Relaxed point defects in Cs3Au2KBr2 (P4/mmm)

Each is one defect in a periodic cell, named by the atoms that it adds and removes. Nearby atoms may have rearranged, and its site needn't be the most stable one. Unless it was free, the lattice is the bulk crystal's, which may come from another functional.

Ca in place of one K atom (Au32Br32CaCs48K15, charge +1), relaxed in r2SCAN+rVV10:
128
Lattice="8.371 8.371 0 -8.371 8.371 0 0 0 32.6089" pbc="T T T"
Au -1.841 1.849 2.322
Au 1.841 1.842 2.323
Au -2.101 6.263 2.289
Au 2.109 6.267 2.287
Au -6.516 6.523 2.32
Au 6.512 6.521 2.323
Au -2.102 10.48 2.287
Au 2.099 10.48 2.287
K -4.183 4.185 3.84
K 0.007 4.199 3.836
K -4.165 8.374 3.832
K 0.002 8.371 3.847
K 4.167 8.382 3.833
K 0.001 12.547 3.834
K -4.176 12.565 3.842
Ca 0 16.735 3.837
Au -1.845 1.846 5.343
Au -6.511 6.518 5.338
Au 6.513 6.523 5.343
Au -6.515 10.219 5.339
Au -2.105 6.26 5.388
Au 2.114 6.265 5.388
Au -2.104 10.48 5.386
Au 2.105 10.485 5.391
Cs 0.003 4.166 7.739
Cs -4.193 8.371 7.739
Cs 0.002 8.37 7.745
Cs 4.201 8.372 7.745
Cs 0 12.574 7.739
Cs -4.182 4.184 7.765
Cs -4.183 12.555 7.765
Cs -8.366 8.369 7.929
Br -2.092 6.274 9.834
Br 2.097 6.274 9.835
Br -2.093 10.465 9.834
Br 2.098 10.466 9.836
Br -2.115 2.117 9.862
Br -6.25 6.251 9.864
Br -6.25 10.488 9.864
Br -2.117 14.624 9.862
Cs 0.002 4.193 12.031
Cs -8.369 8.37 12.042
Cs -4.175 8.37 12.032
Cs 0.002 8.37 12.023
Cs 4.178 8.371 12.029
Cs 0.002 12.549 12.032
Cs -4.184 4.185 12.052
Cs 4.187 4.185 12.051
Br -2.09 2.091 14.157
Br -6.279 6.279 14.156
Br -2.09 6.28 14.156
Br 2.092 6.28 14.156
Br -6.279 10.461 14.156
Br -2.09 10.461 14.156
Br 2.092 10.462 14.156
Br -2.09 14.65 14.157
Cs 0.001 -0.001 16.323
Cs -4.186 4.185 16.318
Cs 0.001 4.186 16.316
Cs 4.186 4.186 16.318
Cs -4.186 8.371 16.316
Cs 0.001 8.371 16.317
Cs 4.185 8.371 16.317
Cs 0.001 12.556 16.316
Br -2.093 2.092 18.459
Br 2.093 2.092 18.459
Br -6.279 6.278 18.459
Br -2.093 6.278 18.458
Br 2.093 6.278 18.458
Br 6.278 6.278 18.459
Br -2.093 10.464 18.458
Br 2.093 10.464 18.458
Cs 0 0 20.607
Cs -4.186 4.186 20.606
Cs 0 4.186 20.607
Cs 4.185 4.186 20.605
Cs -4.185 8.371 20.607
Cs 0 8.371 20.607
Cs 4.185 8.371 20.607
Cs 0 12.556 20.607
Br -2.094 2.093 22.758
Br 2.093 2.093 22.758
Br -6.278 6.278 22.758
Br -2.093 6.279 22.759
Br 2.092 6.278 22.759
Br 6.277 6.278 22.758
Br -2.093 10.464 22.759
Br 2.092 10.464 22.759
Cs -0.001 0 24.866
Cs -4.186 4.185 24.871
Cs -0.001 4.187 24.877
Cs 4.185 4.186 24.871
Cs -4.184 8.371 24.876
Cs -0.001 8.371 24.876
Cs 4.183 8.371 24.876
Cs -0.001 12.555 24.877
Au -2.089 2.087 27.224
Au 2.086 2.086 27.223
Au -6.283 6.283 27.223
Au -2.09 6.282 27.231
Au 2.087 6.284 27.229
Au 6.28 6.282 27.223
Au -2.089 10.459 27.23
Au 2.087 10.458 27.229
K -0.001 4.191 28.736
K 4.182 4.183 28.705
K -4.182 8.372 28.738
K -0.002 8.371 28.749
K 4.179 8.372 28.737
K 8.369 8.369 28.72
K -0.002 12.552 28.736
K 4.184 12.556 28.705
Au -2.12 2.119 30.301
Au 2.113 2.118 30.301
Au 6.248 6.248 30.298
Au -2.106 6.267 30.322
Au 2.1 6.268 30.32
Au -2.104 10.474 30.323
Au 2.1 10.474 30.321
Au 2.117 14.621 30.3
Cs 8.365 8.365 32.351
Cs -0.001 4.168 32.578
Cs 4.181 4.183 32.58
Cs -4.2 8.372 32.574
Cs -0.002 8.37 32.578
Cs 4.197 8.373 32.574
Cs -0.003 12.572 32.577
Cs 4.184 12.556 32.58

Ca in place of one K atom (Au32Br32CaCs48K15, charge -1), relaxed in r2SCAN+rVV10:
128
Lattice="8.371 8.371 0 -8.371 8.371 0 0 0 32.6089" pbc="T T T"
Cs -4.186 4.185 0.014
Cs 4.181 4.186 0.015
Cs -4.243 8.373 0.023
Cs 4.243 8.374 0.021
Au 1.793 1.948 2.343
Au -1.79 1.954 2.344
Au -2.136 6.319 2.292
Au 2.137 6.323 2.292
Au -2.129 10.432 2.292
Au 2.129 10.424 2.289
Au -1.818 14.782 2.34
Au 1.821 14.785 2.342
K 4.168 4.17 3.817
K 0.003 4.308 3.823
K -4.265 8.383 3.801
K -0.002 8.371 3.819
K 4.27 8.382 3.801
K 0.004 12.446 3.826
K 4.19 12.55 3.812
Ca -0.001 16.723 3.825
Au -1.811 1.949 5.323
Au 1.813 1.946 5.321
Au -1.854 14.782 5.319
Au 1.855 14.787 5.321
Au -2.145 6.32 5.364
Au 2.144 6.325 5.366
Au -2.137 10.427 5.368
Au 2.139 10.421 5.368
Cs -4.236 8.372 7.645
Cs 4.239 8.371 7.646
Cs -4.182 4.184 7.657
Cs 0.002 4.2 7.67
Cs 4.185 4.184 7.658
Cs 0 8.369 7.677
Cs 0.002 12.543 7.668
Cs 0.001 16.734 7.865
Br -2.11 2.118 9.896
Br 2.112 2.118 9.895
Br -2.105 6.28 9.867
Br 2.106 6.28 9.867
Br -2.104 10.46 9.867
Br 2.105 10.461 9.867
Br -2.112 14.62 9.897
Br 2.115 14.62 9.896
Cs 0.001 -0.001 11.996
Cs -4.184 4.185 11.996
Cs 0.001 4.195 11.98
Cs -4.179 8.37 11.979
Cs 0.001 8.37 11.971
Cs 4.183 8.37 11.98
Cs 0.001 12.545 11.98
Cs -4.185 12.555 11.996
Br -2.087 2.089 14.158
Br 2.09 2.09 14.158
Br -6.281 6.28 14.158
Br -2.09 6.28 14.158
Br 2.092 6.28 14.159
Br -2.09 10.46 14.159
Br 2.093 10.46 14.159
Br -2.088 14.651 14.158
Cs 0.001 -0.001 16.305
Cs -4.184 4.185 16.301
Cs 0.001 4.186 16.301
Cs -4.184 8.371 16.3
Cs 0.001 8.37 16.302
Cs 4.187 8.37 16.3
Cs -4.184 12.556 16.301
Cs 0.001 12.555 16.301
Br -2.093 2.093 18.444
Br 2.094 2.093 18.444
Br -6.277 6.277 18.445
Br -2.092 6.278 18.444
Br 2.094 6.278 18.444
Br -2.092 10.464 18.444
Br 2.093 10.464 18.444
Br -2.092 14.648 18.444
Cs 0 0 20.618
Cs -4.185 4.185 20.617
Cs 0.001 4.186 20.619
Cs 4.186 4.186 20.617
Cs -4.185 8.371 20.617
Cs 0 8.371 20.618
Cs 4.186 8.371 20.617
Cs 0 12.556 20.619
Br -2.093 2.092 22.72
Br -6.277 6.28 22.72
Br -2.094 6.28 22.721
Br 2.094 6.28 22.721
Br 6.278 6.28 22.72
Br -6.278 10.462 22.72
Br -2.094 10.463 22.721
Br 2.094 10.463 22.721
Cs -0.001 0 24.904
Cs -4.186 4.186 24.907
Cs 0.001 4.188 24.912
Cs 4.184 4.186 24.907
Cs -4.186 8.372 24.92
Cs 0 8.371 24.916
Cs 4.187 8.372 24.92
Cs 0.001 12.556 24.911
Au -2.086 2.101 27.215
Au 2.085 2.095 27.215
Au -2.087 6.279 27.222
Au 2.087 6.285 27.223
Au -2.088 10.465 27.219
Au 2.087 10.46 27.221
Au -2.09 14.643 27.214
Au 2.089 14.647 27.215
K 8.368 8.37 28.747
K -4.187 4.185 28.753
K 0.002 4.195 28.786
K 4.181 4.185 28.753
K -4.182 8.373 28.773
K -0.003 8.373 28.79
K 4.185 8.373 28.773
K 0.001 12.547 28.784
Au -6.257 6.264 30.288
Au -2.111 6.28 30.314
Au 2.108 6.287 30.314
Au 6.255 6.259 30.287
Au -6.26 10.476 30.289
Au -2.111 10.465 30.314
Au 2.109 10.459 30.314
Au 6.258 10.481 30.289
Cs -0.004 16.734 32.409
Cs 0.002 4.204 32.601
Cs -0.003 8.371 32.599
Cs 0.001 12.54 32.602

Ca in place of one K atom (Au32Br32CaCs48K15, atomic moments summing to 0.3 μB), relaxed in r2SCAN+rVV10:
128
Lattice="8.371 8.371 0 -8.371 8.371 0 0 0 32.6089" pbc="T T T"
Cs -4.221 8.373 -0.002
Cs 4.224 8.375 -0.001
Au -1.781 1.896 2.334
Au 1.797 1.899 2.328
Au -2.114 6.296 2.291
Au 2.124 6.3 2.293
Au -2.11 10.452 2.29
Au 2.112 10.454 2.29
Au 1.84 14.846 2.333
Au -1.829 14.857 2.335
K -4.176 4.181 3.826
K 4.188 4.187 3.828
K 0.006 4.255 3.84
Ca -8.356 8.363 3.847
K -4.212 8.378 3.818
K 0.003 8.372 3.84
K 4.221 8.383 3.822
K -0.003 12.507 3.83
Au -1.833 1.897 5.336
Au 1.854 1.907 5.335
Au 1.857 14.834 5.338
Au -1.839 14.851 5.337
Au -2.124 6.292 5.376
Au 2.133 6.294 5.38
Au -2.121 10.456 5.375
Au 2.124 10.46 5.375
Cs -4.18 4.185 7.707
Cs 0.006 4.182 7.704
Cs -4.208 8.371 7.694
Cs 0.006 8.372 7.71
Cs 4.222 8.373 7.696
Cs -4.18 12.557 7.707
Cs 0.004 12.562 7.704
Cs -8.365 8.373 7.904
Br -2.091 6.278 9.847
Br 2.102 6.279 9.847
Br -2.09 10.463 9.847
Br 2.102 10.464 9.847
Br -2.104 2.113 9.872
Br -6.251 6.254 9.876
Br -6.251 10.487 9.876
Br -2.103 14.632 9.872
Cs -4.181 4.185 12.035
Cs 0.005 4.194 12.016
Cs -8.366 8.371 12.029
Cs -4.174 8.371 12.016
Cs 0.004 8.37 12.007
Cs 4.182 8.37 12.015
Cs 0.004 12.547 12.016
Cs -4.181 12.556 12.035
Br -2.088 2.09 14.161
Br -6.277 6.279 14.161
Br -2.087 6.28 14.159
Br 2.093 6.28 14.159
Br -6.277 10.461 14.161
Br -2.088 10.46 14.159
Br 2.093 10.46 14.158
Br -2.088 14.651 14.161
Cs -4.184 4.184 16.312
Cs 0.002 4.185 16.31
Cs -8.369 8.37 16.317
Cs -4.184 8.371 16.31
Cs 0.002 8.37 16.31
Cs 4.187 8.37 16.309
Cs -4.184 12.556 16.312
Cs 0.001 12.556 16.31
Br -2.092 2.092 18.462
Br -6.277 6.277 18.463
Br -2.092 6.277 18.462
Br 2.093 6.278 18.462
Br -6.277 10.463 18.462
Br -2.092 10.463 18.462
Br 2.093 10.463 18.462
Br -2.092 14.648 18.462
Cs 0 -0.001 20.605
Cs -4.185 4.185 20.605
Cs 0 4.185 20.607
Cs 4.186 4.185 20.605
Cs -4.185 8.37 20.606
Cs 0 8.37 20.607
Cs 4.185 8.37 20.605
Cs 0 12.555 20.606
Br 2.093 2.092 22.756
Br -6.278 6.277 22.755
Br -2.094 6.278 22.757
Br 2.092 6.278 22.757
Br 6.277 6.277 22.755
Br -2.094 10.462 22.757
Br 2.092 10.462 22.756
Br 6.277 10.463 22.755
Cs -0.001 -0.001 24.888
Cs -4.186 4.185 24.892
Cs -0.001 4.187 24.898
Cs 4.185 4.185 24.893
Cs -4.186 8.371 24.901
Cs -0.001 8.37 24.899
Cs 4.183 8.371 24.9
Cs -0.002 12.555 24.898
Au -2.087 2.091 27.215
Au 2.082 2.093 27.216
Au -2.087 6.282 27.221
Au 2.082 6.281 27.22
Au -2.087 10.46 27.221
Au 2.081 10.461 27.219
Au 2.084 14.647 27.215
Au -2.089 14.651 27.215
K 4.182 4.184 28.726
K 8.37 8.37 28.736
K 4.185 12.555 28.726
K -0.002 4.192 28.768
K -4.183 8.372 28.754
K -0.001 8.371 28.774
K 4.178 8.372 28.754
K -0.002 12.55 28.767
Au -6.252 6.256 30.289
Au -2.112 6.274 30.313
Au 2.11 6.274 30.315
Au 6.248 6.256 30.286
Au -6.254 10.482 30.294
Au -2.11 10.47 30.315
Au 2.108 10.47 30.315
Au 6.251 10.482 30.291
Cs 0 16.734 32.38
Cs -4.185 4.187 32.6
Cs -0.001 4.189 32.592
Cs 4.184 4.187 32.601
Cs 0 8.371 32.59
Cs -0.002 12.564 32.596
